Relaxed structures: InAs0.6875Sb0.3125/InAs0.5Sb0.5 on InAs0.6875Sb0.3125(001)

Each layer is strained to the substrate's lattice, and an alloy is one quasirandom cell.

A superlattice of the two layers (As32In48Sb16), relaxed in r2SCAN:
96
Lattice="8.8021 0 0 0 8.8021 0 0 0 37.8359" pbc="T T T"
In 0.058 0.005 0.717
In 4.331 0.073 0.778
In 0.006 4.394 0.797
In 4.399 4.33 0.856
As 2.182 0.008 2.304
As 2.189 4.39 2.346
Sb 6.61 0.006 2.375
As 6.615 4.388 2.353
In 2.18 2.181 3.844
In 2.209 6.619 3.834
In 6.615 2.291 3.969
In 6.591 6.504 3.956
As 0.035 2.197 5.415
As 4.361 2.197 5.386
As 0.036 6.605 5.387
As 4.363 6.603 5.427
In 4.393 0.024 6.946
In 0.096 4.408 6.868
In 4.298 4.378 6.893
In 0.007 8.797 6.925
As 2.186 0.019 8.463
As 6.617 0.032 8.46
As 2.182 4.375 8.463
Sb 6.613 4.386 8.482
In 2.196 6.586 9.918
In 2.123 2.209 10.015
In 6.6 6.714 10.039
In 6.7 2.107 10.132
As 0.051 2.207 11.692
Sb 4.369 2.2 11.699
Sb 0.041 6.6 11.691
Sb 4.355 6.593 11.69
In 0.131 0.094 13.285
In 0.004 4.314 13.346
In 4.405 4.398 13.437
In 4.254 8.795 13.381
Sb 6.617 0.008 14.864
As 2.183 4.386 14.917
As 6.625 4.383 14.917
As 2.168 0.014 14.98
In 2.214 2.222 16.473
In 6.582 2.259 16.502
In 6.629 6.534 16.483
In 2.173 6.579 16.456
As 4.398 2.208 18.009
As 8.8 2.203 17.96
As 0 6.592 18.007
As 4.402 6.597 17.957
In 8.795 0.022 19.487
In 4.464 4.418 19.484
In 8.749 4.372 19.468
In 4.405 8.788 19.504
As 2.187 0.019 21.014
As 6.611 0.009 21.009
As 6.616 4.385 21.032
Sb 2.194 4.395 21.117
In 6.667 6.606 22.505
In 6.605 2.187 22.564
In 2.113 6.738 22.635
In 2.204 2.079 22.691
As 4.442 2.144 24.145
As 8.766 2.161 24.136
As 8.751 6.647 24.148
Sb 4.431 6.636 24.204
In 8.793 4.4 25.594
In 8.711 0.009 25.714
In 4.4 4.269 25.716
In 4.51 0.112 25.841
Sb 2.17 0.038 27.397
As 6.651 0.053 27.378
Sb 2.157 4.351 27.384
Sb 6.637 4.369 27.384
In 6.607 6.723 28.927
In 6.7 2.099 29.052
In 2.209 6.593 29.056
In 2.083 2.196 29.18
As 8.748 2.145 30.726
Sb 4.436 2.16 30.725
Sb 8.761 6.636 30.712
Sb 4.454 6.652 30.721
In 8.677 4.291 32.258
In 8.798 0.091 32.406
In 4.548 4.405 32.378
In 4.399 0.007 32.521
Sb 2.171 4.372 33.861
As 2.16 0.047 33.979
As 6.639 0.034 33.981
As 6.656 4.362 33.969
In 6.722 6.6 35.433
In 2.074 6.658 35.463
In 2.206 2.167 35.584
In 6.607 2.197 35.551
Sb 4.399 6.586 37.017
As 0.004 2.215 37.08
As 4.406 2.215 37.08
As 8.798 6.589 37.083
